Relaxed structures from a DFT study of these cases:
- bulk wurtzite Al0.75Sc0.25N; ordered alloy with zigzag chains of the rarer cation, stress-free
- bulk hcp Zr; stress-free
- a shorted capacitor of wurtzite Al0.75Sc0.25N (0001) between Zr(0001) electrodes; 8 cation planes thick, ordered alloy with zigzag chains of the rarer cation, hcp Zr strained to fit the film, single domain

They can include metastable forms, forms that only their symmetry keeps from distorting, and reference structures, such as a clean host or a free molecule. Many lattices were held, and may come from another functional. Learned potentials proposed many of the starting structures, and made any amorphous part.

A periodic stack of film and electrode (24 Al, 32 N, 8 Sc and 16 Zr atoms), relaxed in r2SCAN+rVV10 with its third lattice vector free:
80
Lattice="6.4267 0 0 -3.2458 5.5843 0 -1.5712 -0.8994 30.1286" pbc="T T T"
N 1.625 2.917 1.773
N 0.099 5.524 1.787
N -1.602 2.826 1.855
N -0.064 -0.02 2.087
Sc 1.685 0.967 2.45
Al 0.028 3.735 2.42
Al 4.795 0.969 2.463
Al 3.208 3.713 2.454
N 4.685 1.012 4.329
N 3.195 3.582 4.327
N -0.01 3.722 4.335
N 1.69 0.981 4.548
Sc -0.056 -0.027 4.908
Al -1.631 2.792 4.944
Al 3.242 -0.013 4.975
Al 1.599 2.821 4.977
N 3.344 -0.07 6.84
N 1.596 2.939 6.843
N -1.605 2.805 6.855
N -0.074 -0.041 7.022
Sc 1.663 0.965 7.423
Al 4.804 0.949 7.472
Al 0.003 3.737 7.462
Al 3.201 3.707 7.473
N 4.7 1.008 9.344
N 3.201 3.589 9.344
N -0.021 3.725 9.372
N 1.689 0.983 9.529
Sc -0.045 -0.024 9.934
Al 3.238 -0.003 9.984
Al -1.631 2.789 9.961
Al 1.599 2.817 9.984
N 3.336 -0.058 11.86
N -1.607 2.803 11.87
N 1.599 2.93 11.859
N -0.07 -0.039 12.032
Sc 1.654 0.964 12.475
Al 4.81 0.952 12.486
Al -0.001 3.736 12.46
Al 3.205 3.711 12.487
N 4.713 1.011 14.357
N 3.209 3.596 14.359
N -0.022 3.723 14.369
N 1.67 0.972 14.598
Sc -0.07 -0.038 15.034
Al 3.251 -0.012 14.977
Al -1.623 2.793 14.989
Al 1.598 2.832 14.981
N 3.387 -0.059 16.829
N 1.625 2.969 16.836
N -1.583 2.815 16.917
N -0.048 -0.028 17.16
Sc 1.723 0.997 17.385
Al -3.217 3.698 17.547
Al 0.052 3.766 17.53
Al -1.626 0.956 17.553
Zr 0.01 -0.002 19.787
Zr -1.61 2.806 19.88
Zr 3.272 0.009 20.082
Zr 1.62 2.83 20.054
Zr 1.661 0.922 22.549
Zr -1.529 0.958 22.522
Zr -3.165 3.741 22.49
Zr 0.012 3.718 22.575
Zr 0.078 0.016 25.089
Zr 1.64 2.744 25.124
Zr -1.652 2.838 25.194
Zr 3.254 0.014 25.267
N 3.228 1.882 26.47
N -1.622 4.668 26.464
Zr -3.273 3.765 27.725
Zr 1.709 0.892 27.809
Zr -1.526 1.037 27.81
Zr -0.038 3.641 27.774
N 1.703 2.726 29.319
N 0.131 0.013 29.384
Al 0.049 1.901 30.008
Al -1.585 4.532 30.01
Sc 4.695 -0.86 30.109
Al -3.086 1.946 30.055
